Relaxed structures: amorphous Al62Si30Ba8 oxynitride with 34% N

A learned potential made each cell by melting and quenching, and DFT then relaxed it at 0 K.

A cell of the glass, with its volume free (Al26Ba3N20O38Si13), relaxed in r2SCAN+rVV10:
100
Lattice="10.6588 0 0 0 10.6588 0 0 0 10.6588" pbc="T T T"
O 3.784 0.11 0.025
Al 4.364 7.206 0.045
O 7.156 5.836 0.052
O 8.17 2.059 0.223
O 5.454 8.678 0.169
Si 0.672 6.079 0.285
O 10.396 9.963 0.378
O 1.048 1.451 0.759
Si 4.247 9.605 1.011
O 4.882 5.952 1.153
O 9.936 6.787 1.225
O 3.284 8.2 1.177
O 7.457 10.158 1.164
O 4.551 2.344 1.429
Si 6.475 6.029 1.513
Si 0.158 0.321 1.574
Si 7.955 1.091 1.563
O 1.507 6.228 1.854
O 6.893 7.459 2.215
N 9.446 1.058 2.27
Ba 2.532 3.665 2.252
Al 6.543 9.199 2.443
O 7.152 4.888 2.457
N 4.893 10.007 2.493
O 6.802 1.484 2.647
Al 2.775 7.247 2.71
Al 4.748 1.217 2.764
Al 10.625 6.632 2.879
N 0.915 10.326 2.994
O 3.096 1.445 3.405
O 9.583 8.054 3.561
Si 8.23 4.798 3.704
N 9.925 5.109 3.687
O 4.177 6.883 3.77
Al 9.537 1.79 3.916
N 1.394 7.69 3.921
Si 0.313 9.056 3.936
O 8.262 3.179 3.992
O 7.102 9.135 4.118
Al 1.656 1.011 4.183
N 0.505 2.467 4.291
O 5.288 1.512 4.487
Al 7.034 1.99 4.495
Al 8.043 7.658 4.457
O 8.337 0.865 4.875
Si 0.185 4.064 4.854
N 4.425 4.197 4.873
Al 5.162 5.847 4.869
N 7.535 5.901 4.886
N 1.631 4.927 5.067
Ba 4.169 9.226 5.188
Si 4.962 2.76 5.516
Al 1.402 6.683 5.523
N 10.584 9.617 5.463
Al 7.743 10.05 5.544
O 2.108 0.363 5.86
Al 2.952 4.159 6.02
O 6.479 2.859 6.061
O 10.352 6.88 6.24
N 9.868 4.04 6.309
N 8.28 8.447 6.321
Al 8.915 5.601 6.381
O 6.297 10.47 6.353
O 3.668 2.418 6.528
O 4.861 6.464 6.514
Si 9.953 8.504 6.537
Al 0.563 0.039 6.922
O 10.073 1.335 6.941
N 2.397 7.471 6.9
Al 3.072 0.912 7.286
Si 9.806 2.813 7.527
Si 3.571 6.421 7.569
N 3.012 4.816 7.724
O 8.07 6.092 7.817
O 4.302 10.492 7.789
Si 5.888 10.105 7.886
Al 7.641 7.776 7.977
N 10.656 9.126 7.977
O 6.048 8.477 8.101
O 1.689 0.56 8.323
Ba 6.056 4.574 8.349
Al 1.352 7.898 8.287
N 8.385 2.985 8.484
N 0.359 3 8.903
N 6.947 0.039 9.04
Al 2.016 4.029 9.044
O 3.998 6.87 9.084
Al 7.263 1.784 9.295
O 5.636 2.392 9.481
Al 1.356 1.605 9.701
O 2.89 2.549 9.662
N 8.407 8.131 9.699
Al 10.15 8.792 9.805
Al 9.446 3.375 9.924
N 0.738 7.371 9.853
Al 7.098 9.346 10.219
O 9.831 5.041 10.366
Al 4.322 1.827 10.462
O 1.771 4.935 10.503
Al 8.755 6.489 10.525

A cell of the glass, with its volume free (Al25Ba4N19O37Si12), relaxed in r2SCAN+rVV10:
97
Lattice="10.6238 0 0 0 10.6238 0 0 0 10.6238" pbc="T T T"
O 2.175 2.406 0.085
O 5.821 5.72 0.436
Si 10.401 4.76 0.56
Si 8.84 7.235 0.575
O 5.385 0.283 0.707
Ba 6.879 2.604 0.742
O 9.432 1.546 0.799
N 1.424 5.007 0.988
Al 6.657 9.718 1.023
Al 3.655 10.44 1.075
Al 9.29 10.393 1.143
N 3.865 3.607 1.393
N 9.611 8.557 1.43
Al 0.979 8.684 1.446
Si 2.64 2.46 1.748
Al 4.583 5.151 1.747
Si 6.434 6.789 1.687
N 5.721 8.298 1.675
O 2.868 8.988 1.722
O 0.552 10.426 1.811
N 9.459 4.179 1.877
N 8.062 6.634 2.004
O 3.372 6.408 2.17
O 7.729 10.571 2.189
N 3.125 0.928 2.386
Si 1.773 5.912 2.359
Al 4.111 8.044 2.502
O 0.99 7.319 2.647
N 1.178 2.373 2.653
Si 1.452 0.691 2.913
O 5.725 5.844 2.873
Al 10.099 2.816 2.968
Al 8.537 5.19 3.114
Al 9.204 7.884 3.228
O 1.788 5.092 3.766
Al 7.801 0.099 3.906
O 7.62 3.97 4.006
N 9.091 1.46 4.192
O 4.311 8.505 4.178
N 9.176 6.409 4.338
N 1.13 0.081 4.455
N 9.061 9.41 4.526
O 6.168 10.503 4.594
O 10.321 3.622 4.652
Si 10.152 0.208 4.987
Si 1.089 4.418 5.076
Si 5.494 9.103 5.14
Al 8.529 3.05 5.176
O 6.713 8.068 5.395
Ba 3.429 1.092 5.543
Ba 5.675 5.563 5.539
Ba 1.841 7.986 5.565
O 2.142 3.559 5.914
Si 9.568 6.062 5.928
O 0.542 5.664 5.983
Al 8.264 8.641 6.058
O 3.474 6.354 6.468
O 8.881 4.715 6.636
O 4.699 9.319 6.56
N 10.016 0.38 6.711
N 7.577 2.46 6.7
O 4.758 3.382 6.742
O 9.201 7.365 6.819
Al 8.355 0.92 7.355
Al 3.121 3.581 7.439
O 7.757 9.831 7.371
Al 6.042 2.881 7.75
O 1.613 9.675 7.765
O 2.809 1.918 7.899
O 6.001 6.775 7.924
Al 8.439 3.645 7.952
Al 5.086 8.25 7.958
Al 2.86 6.307 8.1
O 1.258 7.007 8.108
Si 0.132 10.28 8.085
O 7.007 4.301 8.802
O 3.644 7.789 8.834
O 9.821 9.026 8.774
O 8.757 2.049 8.853
N 3.076 4.69 8.87
O 5.779 1.708 8.98
O 5.907 9.392 9.048
Al 7.805 9.075 9.071
Al 2.446 8.989 9.216
N 0.411 0.821 9.31
Al 2.195 1.249 9.347
Al 0.111 7.456 9.273
Al 6.633 6.072 9.375
Al 5.074 0.23 9.519
N 3.292 10.498 9.878
Si 10.017 1.967 9.964
O 10.347 3.584 9.955
N 7.642 7.495 10.023
N 9.921 6.203 10.403
O 1.249 8.375 10.354
O 7.956 10.195 10.447
Al 2.656 4.156 10.502

A cell of the glass, with its volume free (Al26Ba3N20O38Si13), relaxed in r2SCAN+rVV10:
100
Lattice="10.6683 0 0 0 10.6683 0 0 0 10.6683" pbc="T T T"
O 8.02 8.818 0.047
O 5.603 7.449 0.068
Al 9.628 5.567 0.213
Al 7.789 0.467 0.407
O 7.859 2.359 0.522
Al 3.739 3.03 0.612
N 7.813 6.048 0.581
Si 7.117 7.615 0.645
Al 3.972 7.937 0.623
O 3.433 6.243 0.662
O 5.175 1.958 0.852
O 5.214 4.313 0.955
O 6.269 10.459 1.203
O 9.986 4.139 1.265
Al 6.532 3.2 1.548
Al 10.628 9.995 1.593
Al 2.44 1.154 1.714
N 8.968 0.124 1.802
O 1.081 6.508 2.017
Si 5.492 0.925 2.127
O 2.73 2.924 2.143
Al 2.826 6.359 2.281
N 7.127 7.915 2.339
N 1.426 10.502 2.389
N 3.752 8.108 2.463
O 9.994 8.503 2.527
Al 7.543 6.024 2.61
Al 8.346 9.23 2.648
N 3.97 0.517 2.774
O 7.315 4.294 2.796
N 6.617 1.87 2.978
Al 9.927 4.132 3.106
Si 0.003 7.093 3.062
Al 2.841 9.607 3.108
Al 8.287 1.125 3.222
Al 5.504 8.022 3.226
N 9.359 6.037 3.401
O 5.712 6.247 3.543
O 9.086 2.616 3.766
Al 2.398 3.528 3.792
N 3.181 5.276 3.829
O 0.741 4.031 3.982
O 8.084 10.159 4.188
Al 7.484 3.379 4.4
O 0.906 7.456 4.389
Si 3.731 0.809 4.52
Si 4.607 5.86 4.67
N 5.732 8.833 4.79
N 2.962 9.984 4.936
N 3.014 2.275 5.025
Al 2.08 6.3 5.002
O 5.257 0.746 5.051
Al 8.956 6.256 5.304
O 8.245 4.681 5.355
O 3.682 7.128 5.355
Si 7.191 9.3 5.434
Al 4.185 8.856 5.708
O 7.103 2.426 5.847
N 8.181 7.934 5.777
O 5.399 5.218 5.905
Ba 0.5 9.829 6.148
Si 6.133 1.233 6.296
O 1.571 5.567 6.426
Al 3.368 2.515 6.811
Ba 9.975 3.32 6.843
N 7.024 10.457 6.775
N 9.917 6.477 6.987
O 9.486 0.885 7.198
O 4.93 1.754 7.325
O 3.594 4.212 7.416
Si 8.666 7.596 7.397
O 4.185 8.856 7.454
Al 4.993 5.272 7.588
Si 0.814 6.363 7.652
Si 8.399 10.593 7.89
N 1.941 2.542 8.085
N 1.621 7.84 8.063
N 9.159 9.047 8.149
O 7.59 6.794 8.341
Si 3.319 7.907 8.458
O 1.424 0.043 8.629
Si 2.408 4.086 8.597
O 4.106 6.463 8.606
O 1.185 5.146 8.778
O 5.925 4.84 9.046
Ba 4.889 0.133 9.349
O 7.765 0.451 9.317
Si 1.479 1.502 9.393
Al 7.534 5.436 9.423
O 8.98 4.369 9.549
Al 1.48 9.19 9.472
O 3.355 4.138 9.931
Al 9.497 8.481 9.85
N 3.197 8.784 9.942
O 10.655 1.988 9.96
O 10.181 6.911 10.005
Al 4.66 5.423 10.326
N 2.677 1.515 10.608
Al 9.414 2.982 10.629
O 0.136 9.409 10.604

A cell of the glass, with its volume free (Al27Ba3N19O39Si12), relaxed in r2SCAN+rVV10:
100
Lattice="10.7386 0 0 0 10.7386 0 0 0 10.7386" pbc="T T T"
Al 9.237 5.739 0.004
O 9.257 1.543 0.079
O 5.24 6.759 0.074
N 10.002 7.429 0.14
N 1.027 3.234 0.186
O 4.568 10.622 0.265
Ba 3.563 2.366 0.404
Si 0.862 7.615 0.642
O 1.516 6.1 0.908
Al 0.036 1.874 0.986
O 8.346 9.895 1.012
O 5.387 4.216 1.173
N 0.79 0.196 1.308
O 9.71 4.947 1.531
Al 0.749 4.397 1.564
Si 5.297 6.978 1.775
Al 4.721 10.143 1.89
O 5.279 8.542 1.998
O 1.529 8.196 2.112
Si 6.256 4.374 2.536
N 6.603 6.082 2.514
N 10.649 2.826 2.608
N 7.425 3.145 2.602
Al 2.124 6.464 2.604
Si 8.555 9.75 2.629
N 5.357 1.016 2.691
O 3.958 6.457 2.71
Al 9.126 3.834 2.844
Al 1.207 9.923 2.817
O 2.619 2.1 2.925
O 1.912 4.675 2.919
O 10.046 9.134 2.976
O 3.257 10.337 3.04
Si 6.95 1.576 3.15
N 8.289 0.533 3.305
O 7.51 8.747 3.33
Si 3.83 1.127 3.518
Si 1.098 2.262 3.638
O 0.828 6.499 3.916
Al 7.226 7.166 3.946
O 0.78 0.653 3.961
O 5.33 4.15 3.99
Al 10.571 7.898 4.157
O 9.038 4.669 4.388
Al 4.556 5.777 4.402
Al 1.503 4.997 4.748
O 1.139 9.014 4.698
O 6.81 1.705 4.858
O 5.755 6.967 4.94
Al 8.391 0.735 5.144
N 4.03 1.546 5.124
N 8.946 7.258 5.072
N 1.24 3.13 5.16
Al 5.447 2.748 5.262
O 3.098 5.557 5.302
Al 0.502 10.445 5.453
Si 9.243 5.63 5.642
O 9.506 10.051 5.706
Ba 4.553 9.124 5.924
O 9.179 1.965 6.025
Al 2.555 2.077 6.015
O 0.095 5.495 6.175
Al 8.617 8.628 6.302
Al 0.044 2.338 6.492
N 1.198 0.872 6.596
O 7.149 9.621 6.647
O 5.666 3.353 6.828
O 8.361 5.349 6.972
O 3.137 2.158 7.705
O 2.831 9.713 7.749
Al 0.437 5.913 7.858
Al 2.245 0.587 8.026
O 10.61 2.898 8.091
O 0.592 7.666 8.068
Al 4.714 2.856 8.176
O 6.009 6.567 8.232
N 8.505 8.068 8.17
O 1.794 4.852 8.283
Si 7.256 9.318 8.317
Ba 8.012 2.772 8.387
Al 7.7 6.224 8.357
Al 3.394 5.377 8.631
Al 2.216 8.357 8.644
N 3.513 7.14 8.674
N 5.662 9.057 8.883
O 5.427 1.557 9.043
Si 5.073 7.507 9.151
Al 0.644 3.815 9.306
N 4.544 4.249 9.324
O 10.276 5.274 9.253
Al 10.046 8.279 9.272
N 7.598 10.676 9.296
O 1.746 0.687 9.643
O 10.173 10.06 9.74
Al 5.684 10.734 9.705
N 7.65 5.265 9.944
N 1.598 8.74 10.31
Al 5.873 5.001 10.364
Si 8.802 0.036 10.461
Si 1.027 10.308 10.543

A cell of the glass, with its volume free (Al26Ba4N20O39Si13), relaxed in r2SCAN+rVV10:
102
Lattice="10.804 0 0 0 10.804 0 0 0 10.804" pbc="T T T"
O 6.43 9.136 0.057
N 0.492 5.764 0.302
N 1.609 8.249 0.447
N 3.354 5.724 0.467
Al 10.327 7.638 0.566
N 9.886 9.515 0.78
Al 5.267 7.952 0.923
N 1.352 0.713 1.025
Si 3.849 4.139 0.96
Si 1.895 6.582 1.009
O 5.067 0.966 1.105
N 8.272 4.663 1.347
Al 0.95 9.751 1.323
Al 5.94 10.276 1.271
O 0.338 3.554 1.514
Al 10.017 5.132 1.799
O 6.201 6.802 1.78
O 9.414 1.196 1.864
Al 0.219 1.815 1.91
O 5.171 4.21 2.063
O 4.828 9.182 2.077
Si 9.062 10.394 2.066
O 7.414 10.473 2.122
O 2.822 3.699 2.196
Al 6.734 5.245 2.186
O 9.927 6.988 2.2
O 1.865 6.533 2.634
Ba 7.183 2.209 2.675
O 1.213 9.457 3.025
Al 1.262 3.901 3.228
Al 0.367 6.824 3.53
O 0.694 2.219 3.608
Al 3.991 3.708 3.585
O 10.712 5.051 3.564
N 9.407 9.906 3.629
Ba 3.476 10.476 3.819
O 7.079 4.995 3.939
O 4.391 2.058 3.983
Ba 7.389 8.068 3.983
Si 0.104 9.59 4.227
O 2.413 4.212 4.58
N 0.16 8.005 4.932
O 5.533 9.388 5.053
Al 0.1 1.652 5.177
N 4.751 4.355 5.196
O 9.15 1.695 5.271
Si 6.437 4.418 5.35
O 0.775 10.774 5.266
N 6.72 2.696 5.519
Al 4.864 2.323 5.689
Si 3.244 4.744 5.953
Si 7.859 1.663 6.217
O 2.99 6.322 6.158
O 7.343 0.002 6.305
O 0.415 2.822 6.423
Si 5.658 10.252 6.376
N 4.595 0.737 6.541
Si 10.256 8.037 6.491
O 6.934 5.319 6.596
N 8.591 7.723 6.73
Ba 9.543 4.607 6.777
Al 8.438 9.614 7.138
Al 2.232 7.449 7.234
N 10.242 9.618 7.214
N 3.125 3.662 7.284
O 0.439 6.932 7.256
Al 1.01 10.426 7.377
O 1.959 1.102 7.5
N 2.472 9.269 7.717
O 8.119 1.93 7.796
Al 1.51 2.879 7.791
O 5.581 9.424 7.755
Al 3.459 0.142 7.875
O 5.916 3.525 8.213
Al 6.488 5.331 8.342
Al 8.41 7.523 8.602
Al 4.256 3.75 8.711
O 0.599 4.57 8.657
O 6.744 7.094 8.833
O 4.738 5.473 8.943
O 8.15 9.429 8.885
Al 6.82 2.215 8.963
N 2.313 6.864 8.973
Al 0.55 6.325 9.12
Al 5.971 8.643 9.239
O 5.573 1.05 9.31
O 7.977 4.942 9.257
O 0.506 10.648 9.347
O 1.338 2.434 9.643
N 9.958 7.578 9.565
Al 2.651 8.739 9.63
Al 9.864 9.535 9.606
Si 3.73 6.46 9.748
N 3.18 0.294 9.797
N 4.374 7.992 10.07
Si 1.574 0.871 10.176
O 9.666 3.271 10.24
Si 4.441 1.348 10.449
Al 0.449 3.896 10.367
N 4.018 3.06 10.452
O 7.178 2.767 10.58
Si 8.274 3.968 10.58

A cell of the glass, with its volume free (Al26Ba3N20O38Si13), relaxed in r2SCAN+rVV10:
100
Lattice="10.5217 0 0 0 10.5217 0 0 0 10.5217" pbc="T T T"
O 3.863 4.329 0.322
Al 9.958 8.866 0.306
Al 2.96 5.799 0.37
O 6.973 7.51 0.407
N 8.099 2.112 0.762
O 1.191 2.59 0.827
O 10.248 7.181 0.827
N 4.097 9.317 0.815
Al 8.817 3.826 0.943
O 6.668 10.208 0.897
O 7.721 5.277 1.016
Ba 3.615 1.856 1.248
Al 2.501 8.618 1.384
O 9.206 9.798 1.672
Si 5.45 9.626 1.803
Si 8.362 0.859 1.897
N 2.467 6.752 1.896
Al 6.797 6.799 2.188
Si 0.477 2.581 2.338
N 10.043 3.953 2.323
O 10.044 1.24 2.431
O 5.321 5.967 2.372
Al 0.675 7.149 2.357
O 6.133 8.478 2.743
N 1.338 8.991 2.813
O 4.918 0.18 2.942
O 5.192 2.738 3.067
Al 3.8 6.215 3.087
Al 10.335 10.043 3.204
N 7.514 0.971 3.331
N 9.841 6.604 3.402
N 1.658 2.417 3.539
Si 5.921 1.35 3.599
Si 9.928 4.925 3.699
O 3.404 4.65 3.851
O 3.969 7.733 4.11
N 7.274 6.941 4.341
Al 2.502 8.759 4.318
O 8.505 4.507 4.367
O 9.205 8.972 4.395
Si 2.089 3.832 4.469
Al 5.738 8.09 4.486
Si 8.955 7.354 4.63
Al 4.618 3.347 4.686
N 0.786 4.856 4.715
O 0.134 0.377 4.782
Al 1.754 1.325 5.138
O 5.548 1.694 5.178
Al 7.229 5.321 5.21
O 2.666 10.264 5.279
O 5.693 4.487 5.475
Ba 8.103 2.383 5.636
O 1.589 7.972 5.581
N 2.927 2.941 5.72
Al 9.528 9.962 5.816
Al 0.979 6.283 5.935
O 5.697 9.15 5.891
O 9.716 6.84 6.081
Al 1.595 9.547 6.701
O 8.442 0.31 6.787
O 1.279 1.03 6.896
O 7.592 4.896 6.926
N 2.288 5.665 7.029
N 5.205 6.807 7.038
O 7.748 8.078 7.041
Si 6.148 8.22 7.224
O 10.397 9.224 7.154
Ba 4.673 0.705 7.304
O 9.983 3.189 7.276
Al 5.821 5.106 7.34
Al 2.781 3.955 7.37
Al 3.455 6.92 7.56
Si 0.517 2.087 7.939
Al 9.244 7.714 7.945
O 4.53 3.964 7.974
N 2.741 8.911 8.012
Al 8.795 4.277 8.272
Al 8.987 0.061 8.437
N 1.773 2.997 8.692
O 7.535 3.111 8.743
O 0.474 7.206 8.749
N 5.758 8.986 8.716
O 10.243 1.135 8.968
N 8.673 6.169 9.016
O 7.373 0.562 9.145
Si 1.808 8.057 9.164
O 6.121 5.366 9.367
N 8.9 9.016 9.395
N 3.208 7.087 9.596
Al 4.265 8.621 9.609
Al 5.065 3.97 9.684
Si 7.177 2 9.861
N 9.84 4.091 9.919
Al 7.132 9.315 9.911
Al 10.298 5.982 9.981
O 5.558 2.307 10.057
Si 0.95 3.62 10.056
Si 7.391 6.121 10.11
O 1.404 5.175 10.403
O 1.322 8.991 10.493
